Relaxed structures from a DFT study of Mn at the coincidence interface of Rh(111) with O-terminated α-quartz SiO2(0001)

They can include metastable forms and reference structures, such as a clean host or a free molecule. Learned potentials proposed many of the starting structures, and made any amorphous part.

A slab (MnO48Rh91Si20, net moment 9.4 μB), relaxed in r2SCAN with the first 25 atoms held:
160
Lattice="9.4058 2.3273 0 -6.7184 6.982 0 0 0 39.36" pbc="T T F"
Si 6.759 2.801 15.211
Si -1.368 5.138 15.159
Si 3.538 5.823 15.162
Si 2.086 1.313 15.308
O 3.373 4.377 15.846
O -1.417 3.805 16.044
O 6.399 4.162 15.973
O -1.533 6.417 16.189
O -4.511 6.906 16.183
O 1.36 2.375 16.344
O -0.164 8.589 16.314
O 3.611 6.901 16.414
Rh -2.983 6.443 17.659
Rh 3.714 4.147 17.835
Rh -0.254 1.803 17.93
Rh 5.121 1.808 17.916
Rh 1.062 4.144 17.946
Rh 6.403 4.155 17.924
Rh -0.327 6.392 17.92
Rh 5.032 6.444 17.935
Rh -5.687 6.505 17.917
Rh 1.053 8.769 17.938
Rh 2.431 1.874 18.037
Rh -1.655 4.065 17.965
Rh 2.333 6.461 17.959
O 1.67 5.184 6.431
O 1.813 7.988 6.372
O 4.718 1.299 6.721
O 8.867 2.358 6.675
Mn 3.489 5.116 6.662
O 5.027 6.105 6.743
O 0.678 7.536 7.241
O 3.657 3.525 7.43
Si 1.092 5.982 7.709
Si 4.541 2.309 7.996
O -5.255 5.876 7.999
Si -4.144 4.684 8.063
Si -6.387 7.016 8.116
O -2.646 5.196 8.39
O 1.132 1.405 8.466
O 5.991 2.777 8.541
O -0.11 5.374 8.57
O 2.42 6.051 8.66
O 3.687 1.615 9.223
O 8.575 2.226 9.238
O 4.912 6.091 9.36
Si -1.427 5.043 9.455
Si 2.173 1.383 9.735
Si 7.046 2.476 9.727
Si 3.422 5.945 9.931
O -1.306 3.579 10.152
O -4.749 6.928 10.473
O -0.143 8.121 10.463
O 3.322 4.508 10.602
O -1.567 6.028 10.732
O 6.955 3.68 10.79
O 1.764 2.473 10.862
O 3.095 7.12 10.973
Si -1.944 2.746 11.398
Si -5.614 6.119 11.578
Si -0.934 7.265 11.554
Si 2.439 3.694 11.666
O -3.181 3.563 12.048
O 9.3 2.326 12.189
O 1.282 4.625 12.275
O -2.164 8.008 12.3
O -0.926 2.416 12.641
O -4.602 5.694 12.748
O 0.161 6.906 12.69
O 3.422 3.286 12.867
Si -3.674 4.494 13.268
Si -0.29 1.1 13.35
Si 1.016 5.75 13.402
Si 4.338 2.117 13.478
O 5.786 2.631 13.933
O 1.175 1.374 13.976
O -2.41 5.224 13.955
O 2.379 6.263 14.106
O 4.928 5.947 14.347
O 8.25 2.831 14.582
O 0.137 5.154 14.599
O 3.595 1.558 14.801
Rh 5.075 3.372 20.044
Rh 7.77 3.383 20.048
Rh 1.03 5.692 20.042
Rh 1.056 1.027 20.119
Rh 3.757 1.038 20.052
Rh -3.013 3.373 20.057
Rh -0.314 3.374 20.117
Rh 2.403 3.378 20.12
Rh -4.314 5.701 20.072
Rh -1.671 5.694 20.064
Rh 3.727 5.69 20.122
Rh -0.296 8.007 20.129
Rh 2.403 8.037 20.059
Rh -1.641 2.573 22.276
Rh 1.046 2.577 22.288
Rh 3.738 2.573 22.257
Rh 6.425 2.575 22.283
Rh 9.105 2.571 22.257
Rh -2.988 4.917 22.258
Rh -0.31 4.898 22.295
Rh 2.388 4.909 22.28
Rh 5.077 4.901 22.264
Rh -4.326 7.229 22.269
Rh -1.628 7.229 22.299
Rh 1.042 7.222 22.276
Rh 3.732 7.228 22.294
Rh -0.295 1.8 24.47
Rh 2.397 1.799 24.474
Rh 5.077 1.799 24.477
Rh -1.655 4.128 24.481
Rh 1.045 4.13 24.472
Rh 3.735 4.122 24.469
Rh 6.417 4.128 24.464
Rh -5.671 6.453 24.47
Rh -2.984 6.461 24.481
Rh -0.293 6.45 24.494
Rh 2.393 6.456 24.473
Rh 5.075 6.454 24.47
Rh 1.044 8.784 24.473
Rh 1.043 1.031 26.665
Rh 3.733 1.025 26.676
Rh -2.983 3.351 26.658
Rh -0.293 3.35 26.678
Rh 2.386 3.365 26.667
Rh 5.072 3.354 26.669
Rh 7.766 3.358 26.666
Rh -4.331 5.678 26.679
Rh -1.636 5.679 26.697
Rh 1.046 5.686 26.673
Rh 3.736 5.675 26.685
Rh -0.294 8.015 26.697
Rh 2.396 8.012 26.666
Rh -1.642 2.587 28.848
Rh 9.102 2.578 28.844
Rh -2.984 4.9 28.849
Rh -4.321 7.232 28.848
Rh 1.067 2.582 28.854
Rh 3.725 2.607 28.885
Rh 6.404 2.585 28.854
Rh -0.293 4.911 28.858
Rh 2.419 4.894 28.887
Rh 5.053 4.881 28.883
Rh -1.646 7.237 28.88
Rh 1.044 7.231 28.852
Rh 3.735 7.218 28.85
Rh -0.304 1.803 31.007
Rh 2.382 1.798 30.988
Rh 5.048 1.945 31
Rh -1.635 4.121 31.016
Rh 1.035 4.124 30.983
Rh 6.438 4.129 30.985
Rh -3.082 6.386 31.044
Rh -0.207 6.42 31.046
Rh 5.075 6.435 30.983
Rh -5.68 6.465 31.01
Rh 2.401 6.481 30.983
Rh 1.053 8.781 31.012
Rh -1.677 7.296 32.827

A slab (O48Rh92Si20, net moment 9.8 μB), relaxed in r2SCAN with the first 25 atoms held:
160
Lattice="9.4058 2.3273 0 -6.7184 6.982 0 0 0 39.36" pbc="T T F"
Si 6.759 2.801 15.211
Si -1.368 5.138 15.159
Si 3.538 5.823 15.162
Si 2.086 1.313 15.308
O 3.373 4.377 15.846
O -1.417 3.805 16.044
O 6.399 4.162 15.973
O -1.533 6.417 16.189
O -4.511 6.906 16.183
O 1.36 2.375 16.344
O -0.164 8.589 16.314
O 3.611 6.901 16.414
Rh -2.983 6.443 17.659
Rh 3.714 4.147 17.835
Rh -0.254 1.803 17.93
Rh 5.121 1.808 17.916
Rh 1.062 4.144 17.946
Rh 6.403 4.155 17.924
Rh -0.327 6.392 17.92
Rh 5.032 6.444 17.935
Rh -5.687 6.505 17.917
Rh 1.053 8.769 17.938
Rh 2.431 1.874 18.037
Rh -1.655 4.065 17.965
Rh 2.333 6.461 17.959
O 1.192 5.103 6.387
O 1.746 7.968 6.378
O -3.562 4.516 6.561
O 4.663 1.345 6.707
O 8.749 2.355 6.669
O 0.581 7.518 7.192
O 3.524 3.521 7.387
Si 0.936 5.973 7.745
Si 4.455 2.331 7.993
O -5.387 5.861 8.004
Si -4.107 4.871 8.063
Si -6.501 7.022 8.102
O 1.017 1.409 8.475
O 5.912 2.766 8.542
O -0.286 5.477 8.66
O 2.217 5.96 8.69
O -2.822 5.448 8.84
O 4.817 5.921 8.934
O 3.582 1.672 9.213
O 8.484 2.195 9.239
Si 2.069 1.447 9.73
Si 6.959 2.447 9.726
Si -1.475 5.088 9.66
Si 3.423 5.874 9.733
O -1.353 3.55 10.173
O -4.781 7.014 10.501
O -0.242 8.089 10.457
O 3.403 4.495 10.55
O 1.692 2.577 10.832
O 6.898 3.638 10.807
O 3.263 7.088 10.79
O -1.476 5.927 11.041
Si -1.959 2.688 11.412
Si -5.598 6.078 11.527
Si 2.442 3.772 11.616
Si -0.926 7.3 11.664
O -3.179 3.515 12.076
O 1.324 4.776 12.202
O 2.566 9.188 12.199
O -2.182 8.054 12.345
O -0.913 2.331 12.621
O -4.594 5.658 12.707
O 0.206 7.059 12.799
O 3.365 3.326 12.862
Si -0.284 1.013 13.335
Si -3.674 4.477 13.266
Si 1.022 5.813 13.403
Si 4.308 2.185 13.491
O 5.759 2.697 13.946
O 1.174 1.31 13.975
O -2.437 5.225 13.981
O 2.374 6.29 14.141
O 4.924 5.939 14.352
O 0.12 5.14 14.547
O 8.245 2.788 14.583
O 3.586 1.613 14.823
Rh 5.075 3.373 20.045
Rh 7.77 3.383 20.047
Rh 1.03 5.691 20.044
Rh 1.056 1.027 20.119
Rh 3.757 1.039 20.054
Rh -3.014 3.374 20.058
Rh -0.314 3.373 20.116
Rh 2.403 3.378 20.12
Rh -4.315 5.701 20.071
Rh -1.671 5.695 20.06
Rh 3.727 5.69 20.123
Rh -0.296 8.009 20.128
Rh 2.403 8.038 20.059
Rh -1.639 2.572 22.277
Rh 1.047 2.578 22.29
Rh 3.737 2.572 22.26
Rh 6.425 2.576 22.285
Rh 9.105 2.571 22.258
Rh -2.987 4.916 22.253
Rh -0.307 4.899 22.291
Rh 2.388 4.909 22.282
Rh 5.078 4.901 22.266
Rh -4.327 7.228 22.269
Rh -1.629 7.231 22.294
Rh 1.042 7.224 22.276
Rh 3.732 7.227 22.296
Rh -0.297 1.8 24.472
Rh 2.397 1.797 24.478
Rh 5.077 1.797 24.48
Rh -1.649 4.13 24.473
Rh 1.044 4.13 24.476
Rh 3.736 4.122 24.465
Rh 6.418 4.129 24.467
Rh -5.67 6.454 24.472
Rh -2.984 6.454 24.473
Rh -0.299 6.454 24.485
Rh 2.391 6.457 24.476
Rh 5.077 6.454 24.474
Rh 1.044 8.784 24.476
Rh 1.042 1.031 26.669
Rh 3.732 1.026 26.679
Rh -2.983 3.35 26.663
Rh -0.295 3.349 26.681
Rh 2.384 3.361 26.669
Rh 5.075 3.353 26.674
Rh 7.767 3.356 26.672
Rh -4.329 5.68 26.681
Rh -1.636 5.678 26.684
Rh 1.046 5.686 26.676
Rh 3.735 5.681 26.683
Rh -0.293 8.013 26.697
Rh 2.397 8.014 26.669
Rh 2.391 4.907 28.85
Rh -1.642 2.587 28.859
Rh 1.055 2.574 28.859
Rh 3.735 2.573 28.857
Rh 6.418 2.579 28.865
Rh 9.103 2.578 28.854
Rh -2.981 4.908 28.856
Rh -0.298 4.91 28.864
Rh 5.081 4.904 28.851
Rh -4.322 7.232 28.858
Rh -1.641 7.233 28.877
Rh 1.045 7.235 28.861
Rh 3.736 7.235 28.855
Rh -0.296 1.803 31.01
Rh 2.383 1.802 31.018
Rh 5.073 1.901 31.046
Rh -1.639 4.128 31.02
Rh 1.05 4.12 31.013
Rh 3.727 4.138 31.012
Rh 6.429 4.14 31.015
Rh -3.067 6.403 31.043
Rh -0.208 6.413 31.049
Rh 5.071 6.447 31.013
Rh -5.685 6.459 31.012
Rh 2.401 6.458 31.012
Rh 1.049 8.793 31.019
Rh -1.646 7.233 32.865

A slab (MnO48Rh92Si20, net moment 2.8 μB), relaxed in r2SCAN with the first 25 atoms held:
161
Lattice="9.4058 2.3273 0 -6.7184 6.982 0 0 0 39.36" pbc="T T F"
Si 6.759 2.801 15.211
Si -1.368 5.138 15.159
Si 3.538 5.823 15.162
Si 2.086 1.313 15.308
O 3.373 4.377 15.846
O -1.417 3.805 16.044
O 6.399 4.162 15.973
O -1.533 6.417 16.189
O -4.511 6.906 16.183
O 1.36 2.375 16.344
O -0.164 8.589 16.314
O 3.611 6.901 16.414
Rh -2.983 6.443 17.659
Rh 3.714 4.147 17.835
Rh -0.254 1.803 17.93
Rh 5.121 1.808 17.916
Rh 1.062 4.144 17.946
Rh 6.403 4.155 17.924
Rh -0.327 6.392 17.92
Rh 5.032 6.444 17.935
Rh -5.687 6.505 17.917
Rh 1.053 8.769 17.938
Rh 2.431 1.874 18.037
Rh -1.655 4.065 17.965
Rh 2.333 6.461 17.959
O -1.005 1.521 6.524
O 3.76 2.567 6.522
O -4.15 4.897 6.54
O 0.38 6.108 6.5
O 3.198 3.739 7.469
O -4.702 6.046 7.521
O -0.065 7.27 7.523
O -1.517 2.643 7.558
Si 0.859 6.036 8.043
Si -0.591 1.413 8.086
Si 4.126 2.56 8.099
Si -3.802 4.83 8.12
O 2.368 6.277 8.491
O 0.896 1.687 8.587
O 5.584 2.908 8.636
O -2.351 5.135 8.694
O 3.456 1.51 9.122
O 8.156 2.641 9.065
O 0.23 5.002 9.106
O 4.897 6.105 9.117
Si 1.97 1.363 9.743
Si 6.691 2.544 9.748
Si 3.394 5.96 9.691
Si -1.22 4.814 9.791
O 3.217 4.478 10.315
O -4.936 6.85 10.319
O -0.268 8.047 10.334
O -1.295 3.298 10.351
O 3.126 7.009 10.893
O 1.787 2.4 10.976
O 6.608 3.579 10.986
O -1.407 5.823 11.041
Si -5.677 6.042 11.511
Si -2.097 2.58 11.568
Si 2.479 3.737 11.56
Si -0.884 7.244 11.598
O -3.243 3.576 12.082
O 1.358 4.684 12.22
O 2.532 9.227 12.166
O -2.123 8.009 12.3
O 3.555 3.382 12.708
O -4.617 5.714 12.672
O 0.301 7.034 12.678
O -1.086 2.245 12.79
Si -3.703 4.544 13.283
Si -0.312 0.957 13.398
Si 4.353 2.175 13.425
Si 1.047 5.782 13.368
O 5.796 2.665 13.923
O 1.147 1.295 13.987
O -2.452 5.267 13.986
O 2.384 6.27 14.119
O 4.922 5.985 14.36
O 0.097 5.159 14.496
O 8.267 2.674 14.641
O 3.553 1.639 14.726
Rh 5.073 3.373 20.044
Rh 7.77 3.383 20.047
Rh 1.03 5.691 20.043
Rh 1.057 1.028 20.119
Rh 3.757 1.04 20.055
Rh -3.014 3.374 20.057
Rh -0.313 3.374 20.116
Rh 2.403 3.379 20.122
Rh -4.313 5.702 20.07
Rh -1.672 5.695 20.061
Rh 3.727 5.69 20.123
Rh -0.296 8.009 20.129
Rh 2.404 8.039 20.059
Rh -1.639 2.573 22.275
Rh 1.046 2.579 22.289
Rh 3.738 2.573 22.26
Rh 6.426 2.576 22.286
Rh 9.105 2.571 22.257
Rh -2.988 4.916 22.254
Rh -0.308 4.901 22.291
Rh 2.388 4.91 22.283
Rh 5.079 4.902 22.266
Rh -4.329 7.228 22.27
Rh -1.629 7.232 22.294
Rh 1.042 7.225 22.276
Rh 3.731 7.227 22.297
Rh -0.298 1.802 24.469
Rh 2.397 1.798 24.478
Rh 5.076 1.8 24.482
Rh -1.651 4.129 24.472
Rh 1.044 4.13 24.478
Rh 3.735 4.123 24.466
Rh 6.417 4.13 24.467
Rh -5.667 6.454 24.472
Rh -2.984 6.453 24.471
Rh -0.3 6.452 24.486
Rh 2.392 6.456 24.477
Rh 5.078 6.454 24.475
Rh 1.046 8.785 24.479
Rh 1.035 1.035 26.663
Rh 3.73 1.025 26.676
Rh -0.297 3.35 26.682
Rh 5.076 3.348 26.674
Rh 7.763 3.35 26.674
Rh -2.983 3.35 26.668
Rh 2.385 3.361 26.672
Rh -4.333 5.68 26.683
Rh -1.634 5.679 26.684
Rh 1.054 5.689 26.673
Rh 3.737 5.681 26.686
Rh -0.288 8.014 26.693
Rh 2.394 8.017 26.665
Rh -1.638 7.234 28.84
Rh -1.649 2.582 28.856
Rh 1.05 2.578 28.856
Rh 3.734 2.576 28.855
Rh 6.413 2.581 28.888
Rh 9.107 2.575 28.86
Rh -2.985 4.907 28.869
Rh -0.301 4.912 28.863
Rh 2.393 4.907 28.855
Rh 5.085 4.905 28.854
Rh -4.328 7.232 28.853
Rh 1.043 7.23 28.873
Rh 3.737 7.235 28.862
Rh -0.299 1.797 31.011
Rh 2.372 1.814 31.01
Rh -1.6 4.098 31.036
Rh 1.052 4.124 31.01
Rh 3.738 4.126 31.012
Rh 6.424 4.131 31.029
Rh 5.042 6.431 31.049
Rh -5.68 6.456 31.018
Rh -3.019 6.5 31.005
Rh 2.396 6.457 31.017
Rh 1.048 8.788 31.026
Rh 5.069 1.836 31.051
Rh -0.239 6.424 31.054
Mn -2.93 4.971 33.008
Rh -1.548 7.139 32.997

A slab (MnO48Rh92Si20, net moment 3.3 μB), relaxed in r2SCAN with the first 25 atoms held:
161
Lattice="9.4058 2.3273 0 -6.7184 6.982 0 0 0 39.36" pbc="T T F"
Si 6.759 2.801 15.211
Si -1.368 5.138 15.159
Si 3.538 5.823 15.162
Si 2.086 1.313 15.308
O 3.373 4.377 15.846
O -1.417 3.805 16.044
O 6.399 4.162 15.973
O -1.533 6.417 16.189
O -4.511 6.906 16.183
O 1.36 2.375 16.344
O -0.164 8.589 16.314
O 3.611 6.901 16.414
Rh -2.983 6.443 17.659
Rh 3.714 4.147 17.835
Rh -0.254 1.803 17.93
Rh 5.121 1.808 17.916
Rh 1.062 4.144 17.946
Rh 6.403 4.155 17.924
Rh -0.327 6.392 17.92
Rh 5.032 6.444 17.935
Rh -5.687 6.505 17.917
Rh 1.053 8.769 17.938
Rh 2.431 1.874 18.037
Rh -1.655 4.065 17.965
Rh 2.333 6.461 17.959
O -1.007 1.522 6.525
O 3.76 2.567 6.521
O -4.149 4.895 6.54
O 0.38 6.107 6.499
O 3.198 3.738 7.469
O -4.701 6.045 7.519
O -0.065 7.269 7.522
O -1.518 2.644 7.56
Si 0.859 6.035 8.043
Si -0.591 1.413 8.086
Si 4.125 2.559 8.098
Si -3.802 4.829 8.119
O 2.368 6.277 8.491
O 0.896 1.686 8.586
O 5.584 2.907 8.636
O -2.351 5.136 8.695
O 3.456 1.508 9.121
O 8.156 2.641 9.065
O 0.23 5.003 9.106
O 4.897 6.105 9.117
Si 1.97 1.363 9.742
Si 6.691 2.544 9.748
Si 3.394 5.959 9.691
Si -1.22 4.814 9.791
O 3.216 4.478 10.315
O -4.936 6.85 10.318
O -0.269 8.047 10.334
O -1.295 3.298 10.352
O 3.125 7.009 10.894
O 1.787 2.4 10.975
O 6.607 3.579 10.985
O -1.407 5.822 11.042
Si -5.677 6.041 11.511
Si -2.097 2.58 11.568
Si 2.479 3.736 11.56
Si -0.884 7.244 11.598
O -3.243 3.575 12.083
O 1.358 4.683 12.221
O 2.532 9.227 12.166
O -2.122 8.008 12.301
O 3.556 3.381 12.708
O -4.617 5.714 12.671
O 0.302 7.034 12.677
O -1.087 2.245 12.791
Si -3.703 4.544 13.283
Si -0.312 0.957 13.398
Si 4.353 2.175 13.425
Si 1.047 5.782 13.367
O 5.796 2.666 13.923
O 1.147 1.295 13.987
O -2.453 5.268 13.986
O 2.384 6.27 14.118
O 4.922 5.985 14.36
O 0.097 5.159 14.495
O 8.267 2.674 14.642
O 3.553 1.639 14.726
Rh 5.075 3.373 20.045
Rh 7.77 3.383 20.047
Rh 1.03 5.692 20.044
Rh 1.055 1.028 20.118
Rh 3.757 1.04 20.055
Rh -3.014 3.374 20.058
Rh -0.314 3.375 20.116
Rh 2.403 3.38 20.121
Rh -4.314 5.701 20.072
Rh -1.672 5.696 20.061
Rh 3.727 5.689 20.123
Rh -0.295 8.01 20.128
Rh 2.404 8.039 20.058
Rh -1.639 2.571 22.276
Rh 1.047 2.579 22.287
Rh 3.738 2.574 22.259
Rh 6.425 2.576 22.285
Rh 9.106 2.571 22.256
Rh -2.988 4.916 22.255
Rh -0.307 4.899 22.292
Rh 2.389 4.91 22.284
Rh 5.078 4.902 22.267
Rh -4.327 7.229 22.269
Rh -1.629 7.231 22.295
Rh 1.042 7.224 22.277
Rh 3.733 7.228 22.297
Rh -0.299 1.799 24.468
Rh 2.395 1.802 24.474
Rh 5.078 1.8 24.48
Rh -1.65 4.128 24.473
Rh 1.044 4.132 24.477
Rh 3.736 4.122 24.468
Rh 6.418 4.13 24.47
Rh -5.669 6.457 24.471
Rh -2.984 6.453 24.475
Rh -0.297 6.454 24.483
Rh 2.392 6.457 24.477
Rh 5.077 6.452 24.477
Rh 1.045 8.785 24.475
Rh 1.042 1.025 26.664
Rh 3.721 1.035 26.667
Rh -0.295 3.343 26.676
Rh -2.982 3.352 26.67
Rh 2.384 3.361 26.673
Rh 5.073 3.357 26.68
Rh 7.767 3.354 26.68
Rh -4.325 5.683 26.678
Rh -1.637 5.678 26.678
Rh 1.051 5.684 26.681
Rh 3.738 5.682 26.689
Rh -0.294 8.017 26.691
Rh 2.402 8.016 26.665
Rh -1.66 7.242 28.815
Rh 1.056 7.236 28.85
Rh -1.639 2.586 28.865
Rh 1.054 2.574 28.854
Rh 3.738 2.577 28.873
Rh 6.422 2.577 28.876
Rh 9.108 2.575 28.863
Rh -2.98 4.907 28.869
Rh -0.294 4.899 28.854
Rh 2.392 4.907 28.871
Rh 5.079 4.905 28.864
Rh -4.321 7.233 28.874
Rh 3.738 7.236 28.856
Rh -0.304 6.468 30.926
Rh -0.292 1.804 31.012
Rh 2.385 1.808 31.024
Rh -1.638 4.12 31.035
Rh 3.732 4.134 31.028
Rh 6.426 4.131 31.016
Rh -5.673 6.455 31.015
Rh 5.073 6.455 31.016
Rh 1.058 8.789 31.033
Rh 5.078 1.841 31.059
Rh 1.055 4.112 31.062
Rh -3.015 6.436 31.057
Rh 2.407 6.464 31.059
Mn 0.753 5.834 33.039
Rh -1.554 7.172 32.987

A slab (MnO48Rh92Si20, net moment 6.6 μB), relaxed in r2SCAN with the first 25 atoms held:
161
Lattice="9.4058 2.3273 0 -6.7184 6.982 0 0 0 39.36" pbc="T T F"
Si 6.759 2.801 15.211
Si -1.368 5.138 15.159
Si 3.538 5.823 15.162
Si 2.086 1.313 15.308
O 3.373 4.377 15.846
O -1.417 3.805 16.044
O 6.399 4.162 15.973
O -1.533 6.417 16.189
O -4.511 6.906 16.183
O 1.36 2.375 16.344
O -0.164 8.589 16.314
O 3.611 6.901 16.414
Rh -2.983 6.443 17.659
Rh 3.714 4.147 17.835
Rh -0.254 1.803 17.93
Rh 5.121 1.808 17.916
Rh 1.062 4.144 17.946
Rh 6.403 4.155 17.924
Rh -0.327 6.392 17.92
Rh 5.032 6.444 17.935
Rh -5.687 6.505 17.917
Rh 1.053 8.769 17.938
Rh 2.431 1.874 18.037
Rh -1.655 4.065 17.965
Rh 2.333 6.461 17.959
O -1.009 1.525 6.525
O 3.759 2.572 6.521
O -4.146 4.889 6.539
O 0.381 6.102 6.499
O 3.198 3.743 7.47
O -4.7 6.04 7.515
O -0.064 7.266 7.52
O -1.519 2.646 7.561
Si 0.86 6.033 8.043
Si -0.593 1.415 8.086
Si 4.124 2.562 8.098
Si -3.8 4.826 8.118
O 2.369 6.277 8.492
O 0.895 1.686 8.586
O 5.583 2.907 8.636
O -2.35 5.135 8.695
O 3.454 1.51 9.12
O 8.155 2.642 9.065
O 0.231 5.001 9.107
O 4.898 6.104 9.117
Si 1.969 1.363 9.742
Si 6.69 2.544 9.748
Si 3.395 5.959 9.692
Si -1.219 4.814 9.791
O 3.217 4.477 10.316
O -4.936 6.85 10.318
O -0.269 8.047 10.334
O -1.295 3.297 10.352
O 3.127 7.009 10.894
O 1.786 2.4 10.975
O 6.606 3.579 10.986
O -1.406 5.822 11.042
Si -5.677 6.042 11.511
Si -2.098 2.579 11.568
Si 2.478 3.736 11.56
Si -0.884 7.244 11.598
O -3.244 3.576 12.082
O 1.358 4.684 12.221
O 2.533 9.227 12.166
O -2.122 8.008 12.3
O 3.555 3.381 12.708
O -4.616 5.714 12.671
O 0.302 7.034 12.678
O -1.087 2.245 12.791
Si -3.703 4.544 13.283
Si -0.312 0.957 13.398
Si 4.353 2.175 13.425
Si 1.047 5.782 13.368
O 5.796 2.665 13.923
O 1.147 1.295 13.987
O -2.452 5.268 13.986
O 2.384 6.27 14.118
O 4.922 5.985 14.36
O 0.097 5.159 14.496
O 8.267 2.673 14.642
O 3.553 1.639 14.726
Rh 5.074 3.374 20.046
Rh 7.771 3.384 20.047
Rh 1.03 5.692 20.044
Rh 1.056 1.028 20.12
Rh 3.758 1.04 20.055
Rh -3.013 3.374 20.058
Rh -0.313 3.374 20.117
Rh 2.402 3.38 20.12
Rh -4.313 5.702 20.07
Rh -1.671 5.695 20.061
Rh 3.726 5.691 20.122
Rh -0.295 8.01 20.129
Rh 2.404 8.04 20.058
Rh -1.639 2.574 22.277
Rh 1.048 2.578 22.29
Rh 3.739 2.573 22.26
Rh 6.425 2.576 22.286
Rh 9.104 2.571 22.259
Rh -2.987 4.918 22.253
Rh -0.307 4.901 22.291
Rh 2.39 4.909 22.282
Rh 5.079 4.902 22.265
Rh -4.327 7.23 22.271
Rh -1.629 7.233 22.294
Rh 1.042 7.225 22.276
Rh 3.732 7.228 22.297
Rh -0.296 1.801 24.471
Rh 2.397 1.799 24.479
Rh 5.077 1.798 24.485
Rh -1.649 4.131 24.473
Rh 1.044 4.132 24.475
Rh 3.735 4.126 24.465
Rh 6.42 4.13 24.466
Rh -5.669 6.454 24.473
Rh -2.985 6.453 24.473
Rh -0.299 6.454 24.486
Rh 2.392 6.459 24.474
Rh 5.077 6.455 24.473
Rh 1.048 8.784 24.477
Rh 1.04 1.031 26.67
Rh 3.737 1.029 26.678
Rh 5.075 3.349 26.669
Rh -2.983 3.353 26.663
Rh -0.294 3.35 26.682
Rh 2.385 3.355 26.665
Rh 7.76 3.36 26.668
Rh -4.327 5.683 26.682
Rh -1.629 5.683 26.681
Rh 1.05 5.686 26.677
Rh 3.737 5.679 26.683
Rh -0.297 8.014 26.695
Rh 2.394 8.015 26.67
Rh 9.099 2.575 28.845
Rh 2.398 4.909 28.846
Rh 5.079 4.904 28.844
Rh -1.642 2.589 28.857
Rh 1.056 2.575 28.858
Rh 3.738 2.58 28.868
Rh 6.423 2.576 28.876
Rh -2.984 4.916 28.853
Rh -0.296 4.914 28.864
Rh -4.32 7.231 28.856
Rh -1.644 7.232 28.888
Rh 1.049 7.237 28.861
Rh 3.737 7.236 28.869
Rh -0.299 1.809 31.007
Rh 2.388 1.811 31.02
Rh -1.631 4.13 31.019
Rh 1.052 4.121 31.011
Rh 3.736 4.141 31.02
Rh 6.433 4.135 31.016
Rh 2.364 6.427 31.037
Rh 5.129 6.417 31.029
Rh -5.688 6.529 31.026
Rh 1.049 8.788 31.027
Rh 5.074 1.901 31.052
Rh -3.069 6.408 31.059
Rh -0.217 6.413 31.055
Rh -1.642 7.244 32.876
Mn 3.785 7.27 32.951
